Relaxed structures: Fm-3m SrSe(100) on F-43m GaAs(110)

6 cells of SrSe(100) on 5 of GaAs(110), with [01-3] along [1-11]; the film is strained by +1.1% and −4.7% in the plane and +0.8% along its normal. The learned potential PET-MAD placed the film on the substrate, for up to three pairs of terminations. DFT then relaxed up to 6 Å on each side of the interface, with the rest of the substrate held and the rest of the film rigid, and the same atoms of each slab alone.

The interface (60 As, 60 Ga, 36 Se and 36 Sr atoms), relaxed in r2SCAN+rVV10:
192
Lattice="-7.9899 5.6497 0 -3.9949 -11.2994 0 0 0 56" pbc="T T F"
As -4.003 -10.071 7.361
As -7.998 -4.421 7.361
As -4.003 -4.421 7.361
As -7.998 1.229 7.361
As -4.003 1.229 7.361
Ga -6 -8.879 8.03
Ga -9.995 -3.229 8.03
Ga -6 -3.229 8.03
Ga -2.005 -3.229 8.03
Ga -6 2.421 8.03
Ga -3.996 -11.285 9.515
Ga -7.991 -5.635 9.515
Ga -3.996 -5.635 9.515
Ga -7.991 0.015 9.515
Ga -3.996 0.015 9.515
As -9.99 -7.053 9.615
As -5.995 -7.053 9.615
As -9.99 -1.403 9.615
As -5.995 -1.403 9.615
As -2 -1.403 9.615
As -3.996 -9.912 11.581
Ga -5.992 -8.489 11.612
As -7.991 -4.263 11.581
As -3.996 -4.263 11.581
Ga -9.988 -2.839 11.612
Ga -5.992 -2.839 11.612
Ga -1.998 -2.839 11.612
As -7.991 1.387 11.581
As -3.996 1.387 11.581
Ga -5.993 2.811 11.612
As -5.992 -7.062 13.594
Ga -7.99 -5.65 13.594
Ga -3.995 -5.65 13.594
As -9.987 -1.412 13.594
As -5.992 -1.412 13.594
As -1.998 -1.412 13.594
Ga -7.99 0 13.594
Ga -3.995 0 13.594
Ga 0 0 13.594
As -5.992 4.237 13.594
As -3.995 -9.887 15.591
Ga -5.992 -8.475 15.591
As -7.99 -4.237 15.591
As -3.995 -4.237 15.591
Ga -9.987 -2.825 15.591
Ga -5.992 -2.825 15.591
Ga -1.998 -2.825 15.591
As -7.99 1.412 15.591
As -3.995 1.412 15.591
Ga -5.992 2.825 15.591
As -5.992 -7.062 17.589
Ga -7.99 -5.65 17.589
Ga -3.995 -5.65 17.589
As -9.987 -1.412 17.589
As -5.992 -1.412 17.589
As -1.998 -1.412 17.589
Ga -7.99 0 17.589
Ga -3.995 0 17.589
Ga 0 0 17.589
As -5.992 4.237 17.589
As -3.995 -9.887 19.586
Ga -5.992 -8.475 19.586
As -7.99 -4.237 19.586
As -3.995 -4.237 19.586
Ga -9.987 -2.825 19.586
Ga -5.992 -2.825 19.586
Ga -1.998 -2.825 19.586
As -7.99 1.412 19.586
As -3.995 1.412 19.586
Ga -5.992 2.825 19.586
As -5.992 -7.062 21.584
Ga -7.99 -5.65 21.584
Ga -3.995 -5.65 21.584
As -9.987 -1.412 21.584
As -5.992 -1.412 21.584
As -1.998 -1.412 21.584
Ga -7.99 0 21.584
Ga -3.995 0 21.584
Ga 0 0 21.584
As -5.992 4.237 21.584
As -3.995 -9.887 23.581
Ga -5.992 -8.475 23.581
As -7.99 -4.237 23.581
As -3.995 -4.237 23.581
Ga -9.987 -2.825 23.581
Ga -5.992 -2.825 23.581
Ga -1.998 -2.825 23.581
As -7.99 1.412 23.581
As -3.995 1.412 23.581
Ga -5.992 2.825 23.581
Ga -8 -5.668 25.548
Ga -7.994 5.624 25.545
As -5.998 -7.085 25.603
Ga -3.999 -5.657 25.558
As -9.982 -1.406 25.579
As -5.984 -1.416 25.583
As -2 -1.437 25.604
Ga -7.98 0.006 25.579
Ga -3.987 0.006 25.616
As -5.995 4.209 25.576
As -4.001 -9.856 27.518
As -8 -4.192 27.524
Ga -6.045 -8.502 27.631
As -3.974 -4.205 27.557
Ga -10.016 -2.791 27.601
Ga -5.981 -2.8 27.608
As -7.972 1.412 27.614
Ga -5.947 2.83 27.612
Ga -1.961 -2.781 27.677
As -4.009 1.352 27.679
Ga -7.996 -6.025 29.066
Ga -4.017 -6.047 29.093
Ga -7.954 5.285 29.086
Ga -8.002 -0.432 29.204
As -6.018 -7.221 29.735
As -5.989 -1.632 29.729
Ga -4.018 -0.155 29.677
As -5.976 4.065 29.744
As -10.032 -1.617 29.794
As -1.942 -1.523 29.787
Se -4.282 0.682 32.074
Sr -7.287 -7.795 32.786
Se -4.332 -8.828 32.939
Se -6.346 -4.982 32.87
Sr -9.331 -3.999 32.918
Sr -5.345 -2.193 32.857
Sr -1.298 -0.358 32.882
Sr -7.375 1.675 32.873
Sr -3.326 -5.995 32.954
Se -2.378 -3.171 33.02
Se -8.282 -1.159 32.995
Se -6.312 4.457 33.09
Sr -4.331 -8.788 36.024
Se -7.327 -7.855 35.986
Sr -6.333 -5.004 36.001
Se -5.316 -2.155 36.018
Sr -8.318 -1.222 36.05
Se -1.381 -0.301 36.036
Se -7.275 1.59 36.023
Se -3.347 -5.962 36.07
Se -9.31 -4.044 36.062
Sr -2.333 -3.142 36.054
Sr -4.324 0.647 36.131
Sr -6.32 4.432 36.081
Se -4.328 -8.771 39.184
Sr -7.324 -7.829 39.184
Sr -3.329 -5.946 39.184
Se -6.325 -5.005 39.184
Sr -9.322 -4.063 39.184
Se -2.33 -3.121 39.184
Sr -5.327 -2.18 39.184
Se -8.323 -1.238 39.184
Sr -1.332 -0.296 39.184
Se -4.328 0.645 39.184
Sr -7.324 1.587 39.184
Se -6.326 4.412 39.184
Sr -4.328 -8.771 42.334
Se -7.324 -7.829 42.334
Se -3.329 -5.946 42.334
Sr -6.325 -5.005 42.334
Se -9.322 -4.063 42.334
Sr -2.33 -3.121 42.334
Se -5.327 -2.18 42.334
Sr -8.323 -1.238 42.334
Se -1.332 -0.296 42.334
Sr -4.328 0.645 42.334
Se -7.324 1.587 42.334
Sr -6.326 4.412 42.334
Se -4.325 -8.768 45.458
Sr -7.317 -7.828 45.484
Sr -3.322 -5.945 45.484
Se -6.323 -5.001 45.458
Sr -9.315 -4.062 45.484
Se -2.328 -3.118 45.458
Sr -5.32 -2.179 45.484
Se -8.32 -1.235 45.458
Sr -1.325 -0.295 45.484
Se -4.325 0.649 45.458
Sr -7.317 1.588 45.484
Se -6.323 4.415 45.458
Sr -4.324 -8.769 48.539
Sr -6.321 -5.002 48.539
Sr -2.326 -3.119 48.539
Sr -8.318 -1.236 48.539
Sr -4.324 0.647 48.539
Sr -6.321 4.414 48.539
Se -7.32 -7.827 48.626
Se -3.325 -5.943 48.626
Se -9.317 -4.06 48.626
Se -5.322 -2.177 48.626
Se -1.327 -0.294 48.626
Se -7.32 1.589 48.626

The strained slab of Fm-3m SrSe(100) alone (36 Se and 36 Sr atoms), relaxed in r2SCAN+rVV10:
72
Lattice="-7.9899 5.6497 0 -3.9949 -11.2994 0 0 0 28.8" pbc="T T F"
Se -4.328 -8.774 6.533
Se -6.325 -5.009 6.537
Se -2.33 -3.126 6.537
Se -8.322 -1.242 6.538
Se -4.328 0.641 6.537
Se -6.325 4.407 6.536
Sr -7.324 -7.833 6.622
Sr -3.328 -5.954 6.625
Sr -9.319 -4.067 6.619
Sr -5.325 -2.184 6.622
Sr -1.333 -0.301 6.621
Sr -7.324 1.583 6.623
Sr -4.327 -8.776 9.673
Se -7.326 -7.833 9.702
Se -3.33 -5.952 9.702
Sr -6.326 -5.01 9.674
Se -9.323 -4.067 9.702
Sr -2.331 -3.128 9.673
Se -5.329 -2.184 9.701
Sr -8.321 -1.245 9.674
Se -1.335 -0.301 9.701
Sr -4.328 0.641 9.674
Se -7.327 1.583 9.702
Sr -6.326 4.406 9.673
Se -4.332 -8.777 12.825
Sr -7.328 -7.835 12.825
Sr -3.333 -5.952 12.825
Se -6.329 -5.01 12.825
Sr -9.325 -4.069 12.825
Se -2.334 -3.127 12.825
Sr -5.33 -2.185 12.825
Se -8.327 -1.244 12.825
Sr -1.335 -0.302 12.825
Se -4.332 0.639 12.825
Sr -7.328 1.581 12.825
Se -6.329 4.406 12.825
Sr -4.332 -8.777 15.975
Se -7.328 -7.835 15.975
Se -3.333 -5.952 15.975
Sr -6.329 -5.01 15.975
Se -9.325 -4.069 15.975
Sr -2.334 -3.127 15.975
Se -5.33 -2.185 15.975
Sr -8.327 -1.244 15.975
Se -1.335 -0.302 15.975
Sr -4.332 0.639 15.975
Se -7.328 1.581 15.975
Sr -6.329 4.406 15.975
Se -4.329 -8.773 19.099
Sr -7.321 -7.834 19.125
Sr -3.326 -5.951 19.125
Se -6.326 -5.007 19.099
Sr -9.318 -4.068 19.125
Se -2.331 -3.124 19.099
Sr -5.323 -2.184 19.125
Se -8.324 -1.24 19.099
Sr -1.328 -0.301 19.125
Se -4.329 0.643 19.099
Sr -7.321 1.582 19.125
Se -6.326 4.409 19.099
Sr -4.327 -8.775 22.18
Sr -6.325 -5.008 22.18
Sr -2.33 -3.125 22.18
Sr -8.322 -1.242 22.18
Sr -4.327 0.641 22.18
Sr -6.325 4.408 22.18
Se -7.324 -7.833 22.267
Se -3.329 -5.949 22.267
Se -9.321 -4.066 22.267
Se -5.326 -2.183 22.267
Se -1.331 -0.3 22.267
Se -7.324 1.584 22.267
